Relaxed structures from a DFT study of As on Si's site at the C core of the basal 90° Shockley partial in SiC (P63mc)

They can include metastable forms and reference structures, such as a clean host or a free molecule. Learned potentials proposed many of the starting structures, and made any amorphous part.

The defect in the dipole's cell (AsC448Si447, charge +1), relaxed in r2SCAN:
896
Lattice="19.5527 -20.1928 -1.5565 17.7566 20.1928 1.5522 0 0 12.3107" pbc="T T T"
C 8.89 -5.506 -0.065
C 17.579 -17.965 -0.013
Si 19.368 -17.341 -0.008
C 19.455 -15.449 -0.01
Si 15.938 -14.795 -0.011
Si 21.241 -14.822 -0.01
C 15.97 -12.905 -0.011
C 21.284 -12.92 -0.012
Si 14.206 -12.276 -0.012
Si 19.511 -12.287 -0.011
Si 24.851 -12.306 -0.019
C 14.205 -10.402 -0.013
C 19.521 -10.395 -0.011
C 24.865 -10.397 -0.013
Si 12.43 -9.793 -0.014
Si 17.743 -9.766 -0.011
Si 23.083 -9.754 -0.012
Si 28.433 -9.758 -0.015
C 12.412 -7.917 -0.02
C 17.721 -7.873 -0.011
C 23.076 -7.844 -0.009
C 28.442 -7.83 -0.008
Si 8.883 -7.359 -0.036
Si 14.173 -7.287 -0.013
Si 19.49 -7.241 -0.009
Si 24.858 -7.196 -0.008
Si 30.235 -7.204 -0.017
C 14.132 -5.407 -0.01
C 19.436 -5.35 -0.008
C 24.829 -5.285 -0.003
C 30.261 -5.288 -0.021
Si 10.647 -4.902 -0.021
Si 5.406 -4.817 -0.023
Si 15.878 -4.751 -0.007
Si 21.202 -4.706 -0.009
Si 32.081 -4.688 -0.011
Si 26.619 -4.617 0.031
C 10.656 -3.066 -0.012
C 5.489 -2.927 -0.021
C 15.776 -2.858 0
C 21.086 -2.81 -0.011
C 32.164 -2.783 -0.016
Si 13.996 -2.26 0
Si 3.786 -2.24 0.01
Si 19.268 -2.198 -0.006
Si 24.642 -2.115 0.012
Si 30.375 -2.107 -0.029
C 13.791 -0.37 0.024
C 19.056 -0.312 -0.003
C 36.012 -0.303 -0.005
C 26.564 -2.683 0.092
C 4.055 -0.346 0.073
Si 5.921 0.244 0.12
Si 12.02 0.235 0.055
Si 27.17 0.537 0.371
As 9.4 0.216 1.19
C 8.07 -3.026 1.36
Si 25.079 0.535 1.404
C 8.97 2.158 1.422
C 20.232 -17.98 1.534
Si 22.036 -17.36 1.538
C 22.119 -15.465 1.53
C 16.806 -15.432 1.527
Si 18.583 -14.807 1.528
Si 23.916 -14.847 1.524
C 13.326 -12.882 1.528
C 18.623 -12.912 1.527
C 23.953 -12.938 1.522
Si 16.856 -12.281 1.527
Si 22.177 -12.293 1.526
C 11.549 -10.411 1.526
C 16.86 -10.398 1.527
C 22.191 -10.393 1.527
C 27.54 -10.407 1.523
Si 9.773 -9.81 1.523
Si 15.085 -9.778 1.527
Si 20.408 -9.761 1.528
Si 25.76 -9.752 1.526
C 9.765 -7.943 1.51
C 15.064 -7.894 1.525
C 20.391 -7.861 1.529
C 25.762 -7.831 1.53
Si 11.531 -7.331 1.526
Si 16.826 -7.258 1.529
Si 22.167 -7.225 1.53
Si 27.549 -7.186 1.535
C 6.256 -5.456 1.515
C 11.51 -5.466 1.529
C 16.773 -5.371 1.531
C 22.119 -5.33 1.531
C 27.557 -5.267 1.547
Si 8.027 -4.886 1.455
Si 13.246 -4.795 1.529
Si 18.529 -4.726 1.531
Si 23.892 -4.675 1.534
Si 29.385 -4.655 1.533
C 2.889 -2.871 1.541
C 13.171 -2.898 1.54
C 18.413 -2.833 1.534
C 23.775 -2.781 1.536
C 29.455 -2.758 1.533
Si 6.363 -2.366 1.524
Si 11.402 -2.343 1.524
Si 16.614 -2.218 1.541
Si 21.939 -2.174 1.533
Si 33.117 -2.173 1.527
C 21.692 -0.292 1.53
C 33.361 -0.28 1.501
Si 19.895 0.329 1.54
Si 35.161 0.337 1.524
Si 29.926 0.395 1.524
C 14.383 2.178 1.55
C 19.725 2.221 1.542
Si 5.175 2.802 1.546
Si 10.781 2.785 1.52
Si 16.159 2.824 1.545
Si 21.47 2.865 1.54
Si 31.858 2.894 1.544
C 5.248 4.699 1.537
C 10.691 4.67 1.531
C 16.068 4.713 1.542
C 21.396 4.75 1.545
C 31.921 4.78 1.543
Si 7.051 5.316 1.51
Si 12.477 5.326 1.54
Si 17.84 5.357 1.542
Si 28.426 5.457 1.548
C 7.077 7.232 1.528
C 12.445 7.23 1.541
C 17.798 7.251 1.543
C 23.118 7.283 1.547
C 28.426 7.322 1.542
Si 10.656 7.859 1.538
Si 16.014 7.872 1.543
Si 21.342 7.887 1.544
Si 26.651 7.914 1.548
C 10.658 9.774 1.542
C 16.007 9.765 1.544
C 21.328 9.765 1.542
C 26.644 9.776 1.538
Si 14.23 10.404 1.544
Si 19.558 10.396 1.543
Si 24.867 10.38 1.54
C 24.865 12.25 1.534
C 14.251 12.31 1.547
C 19.571 12.287 1.544
Si 16.04 12.93 1.546
Si 21.346 12.896 1.542
C 16.096 14.824 1.549
C 21.388 14.78 1.542
Si 17.891 15.449 1.549
Si 27.661 -2.092 1.608
C 11.191 -0.425 1.59
C 1.345 -0.317 1.551
C 16.392 -0.331 1.557
Si 3.147 0.304 1.569
Si 14.578 0.287 1.582
C 3.353 2.195 1.552
C 30.083 2.288 1.558
C 24.91 2.386 1.551
Si 26.662 2.991 1.602
C 26.665 4.847 1.573
Si 23.147 5.403 1.551
C 18.005 17.346 1.555
Si 16.255 17.995 1.552
C 28.156 -0.239 1.737
C 6.736 -0.526 1.768
C 8.231 -0.534 2.486
Si 8.806 -2.386 2.91
Si 8.882 -7.345 3.045
C 8.878 -5.48 3.019
Si 24.683 -2.119 3.044
C 24.409 -0.237 3.001
C 30.82 -0.249 3.015
Si 22.554 0.36 3.049
Si 7.918 2.739 3.002
C 7.953 4.648 3.028
C 17.575 -17.964 3.066
Si 19.365 -17.34 3.07
C 19.452 -15.448 3.068
Si 15.949 -14.782 3.067
Si 21.239 -14.821 3.067
C 15.977 -12.897 3.067
C 21.282 -12.92 3.065
Si 14.208 -12.278 3.068
Si 19.51 -12.287 3.067
Si 24.853 -12.308 3.059
C 14.207 -10.404 3.067
C 19.52 -10.395 3.067
C 24.867 -10.398 3.064
Si 12.433 -9.798 3.064
Si 17.742 -9.767 3.067
Si 23.084 -9.754 3.066
Si 28.433 -9.757 3.065
C 12.419 -7.927 3.059
C 17.72 -7.874 3.068
C 23.076 -7.844 3.068
C 28.442 -7.83 3.074
Si 14.175 -7.287 3.063
Si 19.49 -7.242 3.068
Si 24.859 -7.198 3.069
Si 30.235 -7.204 3.076
C 14.134 -5.407 3.064
C 19.435 -5.352 3.071
C 24.832 -5.289 3.069
C 30.263 -5.288 3.084
Si 5.406 -4.822 3.065
Si 10.619 -4.842 3.05
Si 15.877 -4.748 3.07
Si 21.2 -4.708 3.07
Si 32.088 -4.696 3.074
Si 26.622 -4.619 3.076
C 5.494 -2.942 3.073
C 10.575 -2.938 3.056
C 15.771 -2.853 3.077
C 21.08 -2.815 3.07
C 32.183 -2.802 3.079
C 26.572 -2.688 3.079
Si 13.984 -2.251 3.087
Si 3.78 -2.25 3.081
Si 19.265 -2.199 3.074
Si 30.413 -2.111 3.07
C 13.698 -0.366 3.137
C 3.969 -0.35 3.112
C 19.045 -0.315 3.072
C 36.001 -0.302 3.075
Si 0.502 0.322 3.094
Si 17.25 0.312 3.085
Si 32.563 0.361 3.052
C 6.064 2.133 3.071
C 11.662 2.123 3.088
C 17.07 2.205 3.082
C 22.354 2.247 3.081
C 32.711 2.255 3.077
C 27.526 2.377 3.148
Si 13.462 2.788 3.091
Si 18.827 2.844 3.079
Si 24.071 2.929 3.101
Si 34.484 2.871 3.077
Si 29.277 2.999 3.093
C 13.378 4.683 3.081
C 18.741 4.731 3.081
C 24.03 4.801 3.101
C 29.3 4.851 3.083
Si 9.76 5.288 3.069
Si 15.161 5.338 3.083
Si 20.501 5.374 3.082
Si 25.783 5.444 3.107
Si 31.07 5.436 3.082
C 9.758 7.211 3.076
C 15.122 7.24 3.082
C 20.463 7.263 3.082
C 25.769 7.311 3.091
Si 7.977 7.868 3.071
Si 13.335 7.865 3.083
Si 18.684 7.879 3.082
Si 23.994 7.902 3.086
Si 29.31 7.917 3.082
C 13.332 9.769 3.083
C 18.672 9.765 3.082
C 23.983 9.77 3.079
Si 11.554 10.422 3.082
Si 16.899 10.4 3.083
Si 22.211 10.389 3.081
C 11.569 12.344 3.085
C 16.919 12.298 3.084
C 22.216 12.27 3.08
Si 18.699 12.918 3.084
Si 23.989 12.864 3.073
Si 13.367 12.953 3.084
C 18.753 14.808 3.087
C 13.412 14.852 3.085
Si 20.537 15.426 3.084
Si 15.222 15.468 3.087
C 15.329 17.366 3.089
Si 18.909 17.979 3.095
Si 5.751 0.244 3.153
Si 11.835 0.229 3.207
Si 27.875 0.564 3.443
Si 8.332 0.23 4.323
C 8.055 -3.007 4.497
Si 29.97 0.54 4.473
C 8.793 2.086 4.509
C 20.23 -17.978 4.608
Si 22.034 -17.357 4.613
C 22.118 -15.463 4.605
C 16.804 -15.434 4.606
Si 18.582 -14.809 4.608
Si 23.916 -14.846 4.599
C 13.323 -12.889 4.607
C 18.623 -12.913 4.606
C 23.953 -12.937 4.598
Si 16.856 -12.281 4.607
Si 22.177 -12.293 4.603
C 11.55 -10.411 4.603
C 16.86 -10.397 4.607
C 22.191 -10.393 4.605
C 27.539 -10.408 4.6
Si 9.773 -9.811 4.598
Si 15.085 -9.776 4.605
Si 20.409 -9.76 4.606
Si 25.76 -9.751 4.604
C 9.766 -7.945 4.583
C 15.063 -7.891 4.604
C 20.393 -7.859 4.607
C 25.761 -7.829 4.608
Si 11.529 -7.327 4.589
Si 16.825 -7.257 4.606
Si 22.17 -7.222 4.607
Si 27.544 -7.177 4.613
C 6.256 -5.463 4.597
C 11.508 -5.459 4.582
C 16.772 -5.371 4.609
C 22.125 -5.325 4.608
C 27.535 -5.243 4.626
Si 8.018 -4.875 4.557
Si 13.251 -4.801 4.603
Si 18.528 -4.727 4.61
Si 23.904 -4.668 4.607
Si 29.339 -4.603 4.609
C 2.891 -2.866 4.621
C 13.182 -2.918 4.612
C 18.411 -2.833 4.612
C 23.809 -2.765 4.599
C 29.337 -2.63 4.605
Si 11.419 -2.367 4.628
Si 6.37 -2.303 4.61
Si 16.614 -2.218 4.617
Si 21.951 -2.172 4.603
Si 33.128 -2.174 4.609
C 1.359 -0.317 4.642
C 16.404 -0.331 4.622
C 21.693 -0.293 4.58
C 33.361 -0.282 4.607
Si 14.599 0.288 4.641
Si 19.893 0.328 4.601
Si 35.159 0.338 4.618
Si 25.119 0.387 4.6
C 3.366 2.189 4.636
C 14.398 2.18 4.623
C 19.72 2.22 4.616
C 24.958 2.285 4.632
C 30.141 2.391 4.622
Si 10.686 2.694 4.605
Si 5.194 2.787 4.634
Si 16.165 2.826 4.621
Si 21.463 2.865 4.617
Si 31.891 2.937 4.618
C 10.655 4.622 4.612
C 5.255 4.689 4.618
C 16.072 4.715 4.62
C 21.393 4.751 4.621
C 26.662 4.834 4.649
C 31.941 4.809 4.619
Si 7.059 5.302 4.594
Si 12.455 5.301 4.618
Si 17.842 5.358 4.62
Si 23.141 5.416 4.627
Si 28.426 5.447 4.631
C 7.08 7.225 4.606
C 12.436 7.217 4.618
C 17.799 7.252 4.621
C 23.114 7.291 4.624
C 28.426 7.316 4.623
Si 10.653 7.859 4.616
Si 16.015 7.872 4.62
Si 21.339 7.89 4.622
Si 26.651 7.913 4.626
C 10.658 9.774 4.619
C 16.007 9.766 4.621
C 21.327 9.767 4.62
C 26.643 9.774 4.616
Si 14.23 10.407 4.621
Si 19.557 10.396 4.621
Si 24.868 10.382 4.617
C 14.251 12.313 4.623
C 19.57 12.286 4.622
C 24.867 12.255 4.611
Si 16.04 12.931 4.623
Si 21.345 12.896 4.62
C 16.095 14.825 4.625
C 21.388 14.778 4.621
Si 17.89 15.451 4.626
C 18.004 17.35 4.632
Si 16.252 17.995 4.63
Si 27.38 -2.064 4.674
C 6.594 -0.403 4.687
Si 3.174 0.299 4.669
Si 26.669 2.973 4.676
C 11.025 -0.534 4.836
C 26.893 -0.232 4.799
C 9.485 -0.555 5.512
Si 8.975 -2.389 5.971
C 17.579 -17.965 6.142
Si 19.368 -17.341 6.147
C 19.455 -15.449 6.146
Si 15.938 -14.795 6.145
Si 21.241 -14.822 6.145
C 15.97 -12.905 6.144
C 21.283 -12.92 6.143
Si 14.206 -12.276 6.144
Si 19.511 -12.287 6.144
Si 24.852 -12.307 6.137
C 14.205 -10.402 6.143
C 19.521 -10.395 6.144
C 24.865 -10.397 6.142
Si 12.43 -9.793 6.141
Si 17.743 -9.766 6.144
Si 23.083 -9.754 6.144
Si 28.433 -9.758 6.14
C 12.412 -7.917 6.136
C 17.721 -7.872 6.145
C 23.076 -7.844 6.146
C 28.442 -7.83 6.147
Si 8.883 -7.357 6.119
Si 14.172 -7.285 6.143
Si 19.491 -7.241 6.146
Si 24.858 -7.197 6.147
Si 30.235 -7.204 6.139
C 8.89 -5.505 6.091
C 14.131 -5.406 6.146
C 19.436 -5.35 6.147
C 30.261 -5.288 6.135
Si 10.645 -4.89 6.136
Si 5.406 -4.816 6.134
Si 15.876 -4.75 6.148
Si 21.202 -4.706 6.146
Si 32.081 -4.688 6.144
C 10.653 -3.056 6.145
C 5.489 -2.927 6.136
C 21.086 -2.81 6.144
C 32.164 -2.783 6.139
Si 19.267 -2.198 6.149
Si 30.375 -2.107 6.127
C 24.233 -0.261 6.104
C 30.643 -0.216 6.079
Si 22.49 0.351 6.129
Si 32.496 0.371 6.125
C 11.688 2.122 6.143
Si 7.947 2.73 6.101
C 7.957 4.647 6.128
Si 9.759 5.288 6.147
Si 7.978 7.867 6.148
C 24.829 -5.285 6.152
Si 26.619 -4.617 6.187
C 15.774 -2.857 6.155
C 26.564 -2.683 6.247
Si 13.992 -2.256 6.158
Si 3.787 -2.24 6.166
Si 24.642 -2.115 6.167
C 13.784 -0.366 6.182
C 4.055 -0.346 6.227
C 19.055 -0.312 6.152
C 36.012 -0.303 6.15
Si 11.995 0.231 6.228
Si 0.497 0.323 6.168
Si 17.243 0.311 6.165
C 6.098 2.141 6.186
C 17.068 2.204 6.162
C 22.345 2.246 6.152
C 32.699 2.257 6.155
C 27.514 2.354 6.227
Si 13.468 2.798 6.154
Si 18.827 2.841 6.159
Si 24.066 2.934 6.155
Si 29.268 2.947 6.176
Si 34.48 2.868 6.158
C 13.382 4.689 6.156
C 18.741 4.729 6.159
C 24.027 4.803 6.159
C 29.293 4.82 6.169
Si 15.162 5.341 6.157
Si 20.502 5.373 6.161
Si 25.782 5.442 6.181
Si 31.063 5.425 6.16
C 9.759 7.212 6.153
C 15.124 7.241 6.158
C 20.463 7.262 6.161
C 25.769 7.31 6.167
Si 13.336 7.863 6.156
Si 18.684 7.879 6.16
Si 23.994 7.902 6.163
Si 29.31 7.918 6.16
C 13.334 9.766 6.158
C 18.672 9.765 6.16
C 23.983 9.77 6.157
Si 11.556 10.417 6.159
Si 16.898 10.4 6.16
Si 22.211 10.389 6.158
C 11.574 12.333 6.163
C 16.918 12.298 6.162
C 22.217 12.269 6.158
Si 13.369 12.95 6.164
Si 18.699 12.918 6.162
Si 23.99 12.862 6.153
C 13.418 14.848 6.167
C 18.753 14.809 6.164
Si 20.537 15.428 6.163
Si 15.224 15.467 6.166
C 15.335 17.365 6.169
Si 18.911 17.98 6.175
Si 5.927 0.244 6.281
Si 27.17 0.537 6.526
Si 9.408 0.208 7.358
C 8.071 -3.029 7.514
Si 8.028 -4.881 7.61
Si 25.079 0.535 7.559
C 8.968 2.097 7.572
C 20.231 -17.98 7.689
Si 22.036 -17.36 7.692
C 22.119 -15.465 7.686
C 16.806 -15.432 7.683
Si 18.583 -14.807 7.683
Si 23.917 -14.848 7.678
C 13.326 -12.882 7.683
C 18.623 -12.912 7.683
C 23.953 -12.938 7.678
Si 16.856 -12.281 7.682
Si 22.177 -12.293 7.681
C 11.549 -10.411 7.681
C 16.86 -10.398 7.682
C 22.191 -10.394 7.683
C 27.54 -10.407 7.679
Si 9.773 -9.81 7.678
Si 15.085 -9.778 7.682
Si 20.408 -9.761 7.684
Si 25.76 -9.752 7.681
C 9.765 -7.944 7.665
C 15.064 -7.894 7.68
C 20.391 -7.861 7.685
C 25.762 -7.831 7.685
Si 11.53 -7.329 7.68
Si 16.825 -7.258 7.684
Si 22.167 -7.225 7.685
Si 27.549 -7.186 7.69
C 6.256 -5.457 7.67
C 11.51 -5.465 7.683
C 16.773 -5.371 7.686
C 22.119 -5.33 7.687
C 27.557 -5.267 7.702
Si 13.244 -4.79 7.684
Si 18.528 -4.726 7.687
Si 23.892 -4.675 7.689
Si 29.385 -4.655 7.688
C 2.889 -2.871 7.697
C 13.168 -2.897 7.696
C 18.413 -2.833 7.689
C 23.775 -2.781 7.691
C 29.455 -2.758 7.689
Si 6.369 -2.361 7.681
Si 11.4 -2.314 7.68
Si 16.613 -2.217 7.696
Si 21.939 -2.174 7.688
Si 33.117 -2.173 7.683
C 11.154 -0.422 7.747
C 1.346 -0.317 7.707
C 16.392 -0.331 7.713
C 21.692 -0.292 7.685
C 33.361 -0.28 7.656
Si 3.149 0.303 7.724
Si 14.575 0.286 7.736
Si 19.895 0.329 7.695
Si 35.161 0.337 7.68
Si 29.926 0.395 7.68
C 3.353 2.194 7.708
C 14.382 2.178 7.705
C 19.725 2.221 7.697
C 30.083 2.288 7.714
C 24.91 2.386 7.707
Si 5.178 2.799 7.702
Si 10.753 2.763 7.671
Si 16.157 2.823 7.7
Si 21.47 2.865 7.695
Si 31.858 2.894 7.699
C 5.248 4.698 7.693
C 10.688 4.662 7.687
C 16.068 4.713 7.698
C 21.396 4.75 7.7
C 26.665 4.847 7.729
C 31.921 4.78 7.699
Si 7.054 5.312 7.667
Si 12.471 5.32 7.695
Si 17.84 5.356 7.698
Si 23.147 5.403 7.706
Si 28.426 5.457 7.703
C 7.077 7.231 7.684
C 12.444 7.228 7.696
C 17.798 7.251 7.698
C 23.118 7.283 7.702
C 28.426 7.322 7.698
Si 10.655 7.858 7.694
Si 16.014 7.872 7.698
Si 21.342 7.887 7.699
Si 26.651 7.914 7.703
C 10.658 9.774 7.697
C 16.007 9.765 7.699
C 21.328 9.765 7.698
C 26.644 9.776 7.693
Si 14.23 10.404 7.699
Si 19.558 10.396 7.699
Si 24.867 10.381 7.695
C 14.251 12.309 7.702
C 19.571 12.287 7.7
C 24.866 12.25 7.69
Si 16.04 12.93 7.702
Si 21.346 12.897 7.697
C 16.096 14.824 7.704
C 21.389 14.78 7.698
Si 17.891 15.449 7.705
C 18.005 17.346 7.711
Si 16.255 17.995 7.708
Si 27.661 -2.092 7.763
Si 26.662 2.991 7.757
C 6.743 -0.524 7.914
C 28.156 -0.239 7.893
C 8.274 -0.528 8.619
Si 8.809 -2.364 9.054
Si 7.938 2.724 9.128
C 17.575 -17.964 9.222
Si 19.365 -17.34 9.225
C 19.452 -15.448 9.223
Si 15.949 -14.782 9.223
Si 21.239 -14.821 9.222
C 15.977 -12.897 9.223
C 21.282 -12.92 9.221
Si 14.208 -12.278 9.223
Si 19.51 -12.287 9.222
Si 24.853 -12.308 9.214
C 14.207 -10.404 9.222
C 19.52 -10.395 9.223
C 24.867 -10.398 9.22
Si 12.433 -9.797 9.219
Si 17.742 -9.767 9.222
Si 23.084 -9.755 9.222
Si 28.433 -9.757 9.22
C 12.419 -7.927 9.213
C 17.72 -7.874 9.223
C 23.076 -7.844 9.223
C 28.442 -7.83 9.23
Si 8.883 -7.345 9.199
Si 14.175 -7.287 9.217
Si 19.49 -7.242 9.224
Si 24.859 -7.198 9.224
Si 30.235 -7.204 9.231
C 8.879 -5.482 9.172
C 14.134 -5.408 9.218
C 19.435 -5.352 9.226
C 24.832 -5.289 9.225
C 30.263 -5.288 9.24
Si 5.407 -4.821 9.219
Si 10.619 -4.838 9.202
Si 15.877 -4.748 9.225
Si 21.2 -4.708 9.225
Si 32.088 -4.696 9.23
Si 26.622 -4.619 9.231
C 5.496 -2.941 9.227
C 10.576 -2.938 9.211
C 15.772 -2.853 9.232
C 21.08 -2.815 9.226
C 32.183 -2.801 9.234
C 26.571 -2.688 9.234
Si 13.985 -2.25 9.238
Si 3.782 -2.25 9.236
Si 19.265 -2.199 9.229
Si 24.683 -2.119 9.2
Si 30.413 -2.111 9.225
C 19.046 -0.315 9.227
C 36.002 -0.302 9.231
C 24.409 -0.237 9.156
C 30.82 -0.249 9.17
Si 0.502 0.322 9.249
Si 17.25 0.312 9.239
Si 22.554 0.36 9.204
Si 32.563 0.361 9.208
C 6.069 2.13 9.225
C 11.663 2.121 9.242
C 17.07 2.204 9.237
C 22.354 2.247 9.236
C 32.71 2.255 9.232
Si 13.458 2.787 9.244
Si 18.827 2.844 9.234
Si 34.484 2.871 9.232
Si 29.277 2.999 9.248
C 7.954 4.642 9.184
C 13.377 4.682 9.236
C 18.741 4.731 9.236
C 29.3 4.851 9.238
Si 9.759 5.284 9.22
Si 15.16 5.338 9.237
Si 20.501 5.374 9.238
Si 31.07 5.436 9.237
C 9.758 7.209 9.231
C 15.122 7.24 9.237
C 20.463 7.263 9.238
C 25.769 7.311 9.246
Si 7.978 7.867 9.225
Si 13.334 7.864 9.237
Si 18.684 7.879 9.237
Si 23.994 7.902 9.241
Si 29.31 7.917 9.237
C 13.332 9.768 9.238
C 18.672 9.765 9.237
C 23.983 9.77 9.235
Si 11.554 10.422 9.237
Si 16.899 10.4 9.238
Si 22.211 10.389 9.236
C 11.569 12.344 9.241
C 16.919 12.298 9.24
C 22.217 12.27 9.235
Si 18.699 12.918 9.239
Si 23.989 12.865 9.228
Si 13.367 12.953 9.24
C 18.753 14.808 9.242
C 13.412 14.852 9.241
Si 20.537 15.426 9.24
Si 15.222 15.468 9.243
C 15.329 17.366 9.244
C 3.972 -0.351 9.267
C 13.7 -0.366 9.294
Si 5.759 0.24 9.301
Si 11.83 0.224 9.333
C 27.526 2.377 9.304
Si 24.071 2.929 9.256
C 24.03 4.801 9.256
Si 25.783 5.444 9.262
Si 18.91 17.979 9.25
Si 27.875 0.564 9.599
Si 8.323 0.221 10.421
C 8.055 -3.013 10.643
Si 29.97 0.54 10.628
C 9.766 -7.946 10.738
Si 11.53 -7.329 10.743
C 11.509 -5.461 10.735
Si 8.018 -4.879 10.706
C 21.693 -0.293 10.735
C 8.795 2.077 10.666
Si 7.059 5.302 10.742
C 20.23 -17.978 10.763
Si 22.034 -17.357 10.767
C 22.119 -15.463 10.76
C 16.804 -15.434 10.762
Si 18.582 -14.809 10.763
Si 23.915 -14.845 10.753
C 13.323 -12.889 10.762
C 18.623 -12.913 10.762
C 23.953 -12.937 10.753
Si 16.856 -12.281 10.762
Si 22.177 -12.293 10.758
C 11.55 -10.411 10.758
C 16.86 -10.397 10.762
C 22.191 -10.393 10.76
C 27.539 -10.408 10.756
Si 9.773 -9.811 10.753
Si 15.085 -9.776 10.76
Si 20.409 -9.76 10.761
Si 25.76 -9.751 10.759
C 15.063 -7.891 10.759
C 20.393 -7.859 10.762
C 25.761 -7.829 10.763
Si 16.825 -7.257 10.761
Si 22.17 -7.222 10.762
Si 27.544 -7.177 10.769
C 6.256 -5.464 10.751
C 16.772 -5.371 10.764
C 22.125 -5.325 10.764
C 27.535 -5.243 10.781
Si 13.252 -4.805 10.757
Si 18.528 -4.727 10.765
Si 23.904 -4.668 10.762
Si 29.339 -4.603 10.765
C 2.891 -2.866 10.776
C 13.187 -2.922 10.767
C 18.412 -2.834 10.768
C 23.809 -2.765 10.754
C 29.337 -2.63 10.761
Si 11.426 -2.38 10.778
Si 6.373 -2.304 10.762
Si 16.615 -2.218 10.771
Si 21.951 -2.172 10.758
Si 33.128 -2.174 10.764
Si 27.38 -2.064 10.829
C 6.598 -0.405 10.846
C 1.36 -0.317 10.797
C 16.407 -0.331 10.778
C 33.361 -0.282 10.762
Si 3.175 0.299 10.822
Si 14.604 0.288 10.79
Si 19.893 0.328 10.757
Si 35.158 0.338 10.773
Si 25.119 0.387 10.755
C 3.367 2.189 10.791
C 14.399 2.18 10.778
C 19.72 2.22 10.772
C 24.957 2.285 10.788
C 30.141 2.391 10.777
Si 10.687 2.692 10.752
Si 5.195 2.786 10.782
Si 16.166 2.827 10.775
Si 21.463 2.865 10.772
Si 31.891 2.937 10.773
Si 26.669 2.973 10.831
C 10.655 4.621 10.767
C 5.255 4.688 10.772
C 16.073 4.715 10.775
C 21.393 4.751 10.776
C 26.662 4.834 10.804
C 31.941 4.809 10.774
Si 12.455 5.3 10.771
Si 17.843 5.358 10.775
Si 23.141 5.416 10.782
Si 28.426 5.447 10.787
C 7.08 7.224 10.761
C 12.436 7.217 10.774
C 17.799 7.252 10.776
C 23.114 7.291 10.779
C 28.426 7.316 10.778
Si 10.653 7.859 10.77
Si 16.015 7.872 10.775
Si 21.339 7.89 10.777
Si 26.651 7.913 10.781
C 10.658 9.774 10.774
C 16.007 9.766 10.776
C 21.327 9.767 10.775
C 26.643 9.774 10.771
Si 14.23 10.407 10.776
Si 19.557 10.396 10.776
Si 24.868 10.382 10.772
C 14.251 12.313 10.778
C 19.571 12.287 10.777
C 24.867 12.254 10.766
Si 16.04 12.931 10.779
Si 21.345 12.896 10.775
C 16.095 14.825 10.781
C 21.388 14.778 10.776
Si 17.89 15.451 10.782
C 18.004 17.35 10.788
Si 16.252 17.995 10.785
C 11.023 -0.544 10.994
C 26.893 -0.232 10.954
C 9.51 -0.599 11.587
Si 8.974 -2.427 12.115
C 30.643 -0.216 12.235
Si 7.932 2.744 12.229
C 24.233 -0.261 12.259
Si 0.497 0.323 12.323
Si 17.245 0.312 12.32
Si 22.49 0.351 12.285
Si 32.496 0.371 12.28
C 6.097 2.141 12.342
C 11.69 2.12 12.298
C 17.068 2.204 12.317
C 22.345 2.246 12.307
C 32.699 2.257 12.311
Si 13.475 2.8 12.307
Si 18.828 2.842 12.314
Si 24.066 2.934 12.31
Si 29.268 2.947 12.331
Si 34.48 2.868 12.314
C 7.957 4.651 12.283
C 13.383 4.69 12.311
C 18.741 4.729 12.315
C 24.027 4.803 12.314
C 29.293 4.82 12.324
Si 9.761 5.292 12.298
Si 15.164 5.342 12.312
Si 20.502 5.373 12.316
Si 25.782 5.442 12.336
Si 31.063 5.425 12.315
C 9.759 7.213 12.308
C 15.124 7.241 12.313
C 20.463 7.262 12.316
C 25.769 7.31 12.322
Si 7.977 7.868 12.303
Si 13.336 7.864 12.311
Si 18.684 7.879 12.315
Si 23.994 7.902 12.318
Si 29.31 7.918 12.315
C 13.334 9.767 12.313
C 18.672 9.765 12.315
C 23.983 9.77 12.312
Si 11.556 10.417 12.314
Si 16.898 10.4 12.316
Si 22.21 10.388 12.313
C 11.574 12.333 12.318
C 16.918 12.298 12.317
C 22.216 12.269 12.313
Si 13.369 12.95 12.319
Si 18.699 12.918 12.317
Si 23.99 12.861 12.307
C 13.418 14.848 12.323
C 18.753 14.809 12.319
Si 20.537 15.428 12.318
Si 15.224 15.467 12.321
C 15.335 17.365 12.325
Si 18.911 17.98 12.33
C 27.514 2.354 12.383
